Relaxed structures: NaAlP2Se6

Sheets with different numbers of (001) layers were taken from layered NaAlP2Se6, stacked as in the bulk. Indices refer to the conventional cell of the ordered crystal (C2). Each sheet stands free in vacuum, and its atoms and in-plane lattice relaxed.

NaAlP2Se6 (C2), relaxed in rVV10 (our DFT code):
{"group": "C2", "cell": {"a": 6.503, "b": 11.279, "c": 7.126, "beta": 106.66}, "sites": [["Al", "2a", 0, 0.6667, 0], ["Na", "2a", 0, 0.0002, 0], ["P", "4c", 0.0521, 0.334, 0.1657], ["Se", "4c", 0.2086, 0.5111, 0.2588], ["Se", "4c", 0.2181, 0.6805, 0.7458], ["Se", "4c", 0.2499, 0.8092, 0.2559]]}

NaAlP2Se6 (C2), relaxed in r2SCAN+D3(BJ) (our DFT code):
{"group": "C2", "cell": {"a": 6.403, "b": 11.105, "c": 7.083, "beta": 106.59}, "sites": [["Al", "2a", 0, 0.6667, 0], ["Na", "2a", 0, 0.0002, 0], ["P", "4c", 0.0518, 0.334, 0.1633], ["Se", "4c", 0.2082, 0.5098, 0.2541], ["Se", "4c", 0.2211, 0.6811, 0.7496], ["Se", "4c", 0.249, 0.31, 0.7481]]}

NaAlP2Se6 (C2), relaxed in r2SCAN+rVV10 (our DFT code):
{"group": "C2", "cell": {"a": 6.414, "b": 11.125, "c": 7.102, "beta": 106.55}, "sites": [["Al", "2a", 0, 0.6667, 0], ["Na", "2a", 0, 0.0002, 0], ["P", "4c", 0.0516, 0.334, 0.1631], ["Se", "4c", 0.2078, 0.5097, 0.2537], ["Se", "4c", 0.2213, 0.6812, 0.7499], ["Se", "4c", 0.249, 0.3099, 0.7483]]}

A sheet of NaAlP2Se6 (C2), 1 layer, relaxed in HSE06+D3 (VASP):
10
Lattice="6.4167 -0.0041 0 -3.2048 5.559 0 0 0 16.5341" pbc="T T F"
Se 1.119 2.138 6.553
Se -1.91 3.526 6.553
Se 0.807 5.455 6.553
P 3.213 1.852 7.163
Na 0.003 0.002 8.267
Al 0.005 3.706 8.267
P 3.213 1.852 9.371
Se -1.11 2.139 9.982
Se 1.92 3.524 9.982
Se -0.794 5.456 9.982

A sheet of NaAlP2Se6 (C2), 1 layer, relaxed in rVV10 (our DFT code):
10
Lattice="6.5106 -0.0041 0 -3.2517 5.6404 0 0 0 16.5341" pbc="T T F"
Se 1.112 2.165 6.517
Se -1.929 3.6 6.517
Se 0.834 5.517 6.517
P 3.26 1.879 7.137
Na 0.003 0.002 8.267
Al 0.006 3.761 8.267
P 3.26 1.879 9.397
Se -1.103 2.167 10.017
Se 1.94 3.598 10.017
Se -0.821 5.518 10.017

A sheet of NaAlP2Se6 (C2), 1 layer, relaxed in r2SCAN+D3(BJ) (our DFT code):
10
Lattice="6.4197 -0.0041 0 -3.2063 5.5616 0 0 0 16.5341" pbc="T T F"
Se 1.11 2.123 6.553
Se -1.92 3.544 6.553
Se 0.826 5.457 6.553
P 3.214 1.853 7.158
Na 0.003 0.002 8.267
Al 0.005 3.708 8.267
P 3.214 1.853 9.376
Se -1.101 2.124 9.981
Se 1.93 3.542 9.981
Se -0.813 5.458 9.981

A sheet of NaAlP2Se6 (C2), 1 layer, relaxed in r2SCAN+rVV10 (our DFT code):
10
Lattice="6.4229 -0.0041 0 -3.2079 5.5644 0 0 0 16.5341" pbc="T T F"
Se 1.11 2.124 6.553
Se -1.921 3.546 6.553
Se 0.827 5.46 6.553
P 3.216 1.854 7.158
Na 0.003 0.002 8.267
Al 0.005 3.71 8.267
P 3.216 1.854 9.376
Se -1.101 2.125 9.981
Se 1.931 3.544 9.981
Se -0.813 5.461 9.981

A sheet of NaAlP2Se6 (C2), 2 layers, relaxed in HSE06+D3 (VASP):
20
Lattice="6.4127 -0.0029 0 -3.2018 5.5538 0 0 0 23.3614" pbc="T T F"
Se 1.122 2.129 6.478
Se -1.907 3.522 6.478
Se 0.815 5.447 6.476
P 3.216 1.847 7.089
Na 0.004 0.001 8.199
Al 0.007 3.699 8.187
P 3.214 1.846 9.296
Se -1.108 2.136 9.913
Se 1.921 3.519 9.899
Se -0.793 5.444 9.898
Se -2.914 5.27 13.448
Se 3.002 1.644 13.462
Se 0.106 3.884 13.464
P 2.202 3.602 14.065
Na -1.003 1.748 15.163
Al -1.003 5.451 15.174
P 2.204 3.602 16.272
Se 1.398 1.649 16.883
Se -2.115 3.883 16.884
Se 0.915 5.274 16.885

A sheet of NaAlP2Se6 (C2), 2 layers, relaxed in rVV10 (our DFT code):
20
Lattice="6.5102 -0.0021 0 -3.2498 5.637 0 0 0 23.3614" pbc="T T F"
Se 1.123 2.151 6.514
Se -1.92 3.588 6.513
Se 0.848 5.505 6.51
P 3.272 1.868 7.134
Al 0.012 3.747 8.258
Na -3.244 5.632 8.263
P 3.267 1.866 9.396
Se -1.098 2.153 10.03
Se 1.948 3.589 10.008
Se -0.823 5.5 10
Se -2.958 5.378 13.331
Se 3.062 1.658 13.354
Se 0.077 3.94 13.362
P 2.231 3.663 13.965
Na -1.022 1.779 15.098
Al -1.022 5.541 15.103
P 2.235 3.666 16.227
Se 1.404 1.664 16.847
Se -2.128 3.948 16.848
Se 0.918 5.383 16.851

A sheet of NaAlP2Se6 (C2), 2 layers, relaxed in r2SCAN+D3(BJ) (our DFT code):
20
Lattice="6.415 -0.0022 0 -3.2023 5.5547 0 0 0 23.3614" pbc="T T F"
Se 1.12 2.101 6.567
Se -1.911 3.53 6.566
Se 0.843 5.439 6.564
P 3.225 1.837 7.174
Al 0.014 3.689 8.272
Na -3.194 5.546 8.29
P 3.222 1.835 9.392
Se -1.092 2.111 10.005
Se 1.935 3.525 9.989
Se -0.806 5.432 9.981
Se 3.014 1.653 13.373
Se 0.088 3.88 13.38
Se -2.929 5.297 13.356
P 2.197 3.614 13.97
Na -1.009 1.757 15.072
Al -1.009 5.463 15.09
P 2.2 3.615 16.188
Se 1.374 1.661 16.794
Se -2.111 3.877 16.795
Se 0.921 5.304 16.798

A sheet of NaAlP2Se6 (C2), 2 layers, relaxed in r2SCAN+rVV10 (our DFT code):
20
Lattice="6.4222 -0.0022 0 -3.206 5.5611 0 0 0 23.3614" pbc="T T F"
Se 1.117 2.114 6.557
Se -1.916 3.539 6.556
Se 0.837 5.453 6.553
P 3.223 1.847 7.164
Al 0.009 3.701 8.264
Na -3.202 5.56 8.272
P 3.221 1.845 9.383
Se -1.097 2.119 9.996
Se 1.934 3.537 9.981
Se -0.813 5.446 9.974
Se 3.023 1.648 13.38
Se 0.093 3.875 13.388
Se -2.929 5.296 13.365
P 2.204 3.61 13.978
Na -1.006 1.751 15.089
Al -1.005 5.461 15.098
P 2.207 3.611 16.198
Se 1.382 1.655 16.804
Se -2.11 3.876 16.806
Se 0.925 5.3 16.808

A sheet of NaAlP2Se6 (C2), 3 layers, relaxed in HSE06+D3 (VASP):
30
Lattice="6.412 -0.0024 0 -3.2011 5.5525 0 0 0 30.1887" pbc="T T F"
Se 1.127 2.119 6.478
Se -1.901 3.514 6.477
Se 0.823 5.438 6.476
P 3.222 1.839 7.088
Al 0.012 3.69 8.184
Na -3.191 5.546 8.209
P 3.22 1.837 9.295
Se -1.103 2.131 9.913
Se 1.923 3.508 9.896
Se -0.783 5.434 9.895
Se 3.006 1.639 13.389
Se 0.109 3.877 13.392
Se -2.913 5.264 13.374
P 2.205 3.596 13.992
Na -1.003 1.746 15.094
Al -1.005 5.444 15.094
P 2.206 3.595 16.197
Se 1.398 1.64 16.796
Se -2.117 3.882 16.815
Se 0.914 5.268 16.8
Se 2.299 0.088 20.294
Se -0.719 1.466 20.276
Se 1.988 3.395 20.292
P 1.193 5.354 20.894
Al 1.188 1.65 22.005
Na -2.012 3.5 21.98
P 1.194 5.355 23.1
Se 0.077 0.082 23.711
Se 3.107 1.475 23.713
Se 0.388 3.402 23.71

A sheet of NaAlP2Se6 (C2), 3 layers, relaxed in rVV10 (our DFT code):
30
Lattice="6.5107 -0.0014 0 -3.2494 5.6364 0 0 0 30.1887" pbc="T T F"
Se 1.128 2.144 6.54
Se -1.916 3.583 6.539
Se 0.854 5.498 6.535
P 3.277 1.862 7.16
Al 0.017 3.741 8.282
Na -3.239 5.626 8.29
P 3.272 1.86 9.422
Se 1.953 3.584 10.032
Se -0.819 5.493 10.024
Se -1.094 2.147 10.057
Se 3.074 1.648 13.349
Se -2.951 5.368 13.327
Se 0.085 3.925 13.361
P 2.242 3.651 13.964
Na -1.02 1.771 15.094
Al -1.018 5.527 15.094
P 2.242 3.652 16.225
Se 1.398 1.648 16.827
Se 0.925 5.375 16.84
Se -2.125 3.934 16.861
Se -0.732 1.519 20.132
Se 2.302 0.08 20.165
Se 2.039 3.435 20.157
P 1.208 5.441 20.767
Al 1.204 1.681 21.906
Na -2.045 3.555 21.898
P 1.212 5.444 23.029
Se 0.379 3.442 23.649
Se 0.099 0.088 23.65
Se 3.145 1.525 23.653

A sheet of NaAlP2Se6 (C2), 3 layers, relaxed in r2SCAN+D3(BJ) (our DFT code):
30
Lattice="6.4134 -0.0015 0 -3.201 5.5523 0 0 0 30.1887" pbc="T T F"
Se 1.122 2.097 6.585
Se -1.907 3.525 6.584
Se 0.847 5.433 6.582
P 3.227 1.834 7.192
Al 0.017 3.684 8.29
Na -3.19 5.54 8.308
P 3.225 1.831 9.409
Se -1.088 2.106 10.024
Se 1.938 3.521 10.007
Se -0.803 5.426 10
Se 3.027 1.64 13.384
Se 0.098 3.859 13.395
Se -2.923 5.282 13.37
P 2.207 3.597 13.985
Na -1.005 1.744 15.094
Al -1.003 5.445 15.094
P 2.208 3.596 16.203
Se 1.377 1.639 16.794
Se -2.105 3.864 16.819
Se 0.925 5.286 16.804
Se 2.283 0.074 20.189
Se -0.734 1.491 20.165
Se 2.007 3.401 20.182
P 1.19 5.361 20.779
Al 1.186 1.657 21.898
Na -2.016 3.504 21.88
P 1.193 5.362 22.997
Se 0.084 0.071 23.604
Se 3.115 1.499 23.607
Se 0.366 3.409 23.603

A sheet of NaAlP2Se6 (C2), 3 layers, relaxed in r2SCAN+rVV10 (our DFT code):
30
Lattice="6.4213 -0.0017 0 -3.2051 5.5595 0 0 0 30.1887" pbc="T T F"
Se 1.122 2.106 6.556
Se -1.912 3.533 6.555
Se 0.843 5.446 6.552
P 3.228 1.841 7.164
Al 0.014 3.694 8.263
Na -3.196 5.552 8.272
P 3.226 1.839 9.383
Se -1.092 2.111 9.996
Se 1.939 3.532 9.981
Se -0.809 5.439 9.974
Se 3.031 1.643 13.38
Se 0.098 3.863 13.391
Se -2.927 5.29 13.367
P 2.209 3.602 13.984
Na -1.007 1.746 15.094
Al -1.004 5.452 15.094
P 2.211 3.6 16.205
Se 1.379 1.642 16.798
Se -2.108 3.868 16.821
Se 0.927 5.292 16.809
Se 2.288 0.067 20.215
Se -0.733 1.49 20.192
Se 2.014 3.401 20.207
P 1.194 5.363 20.806
Al 1.191 1.654 21.926
Na -2.016 3.504 21.917
P 1.197 5.363 23.025
Se 0.086 0.068 23.634
Se 3.122 1.494 23.636
Se 0.371 3.408 23.632
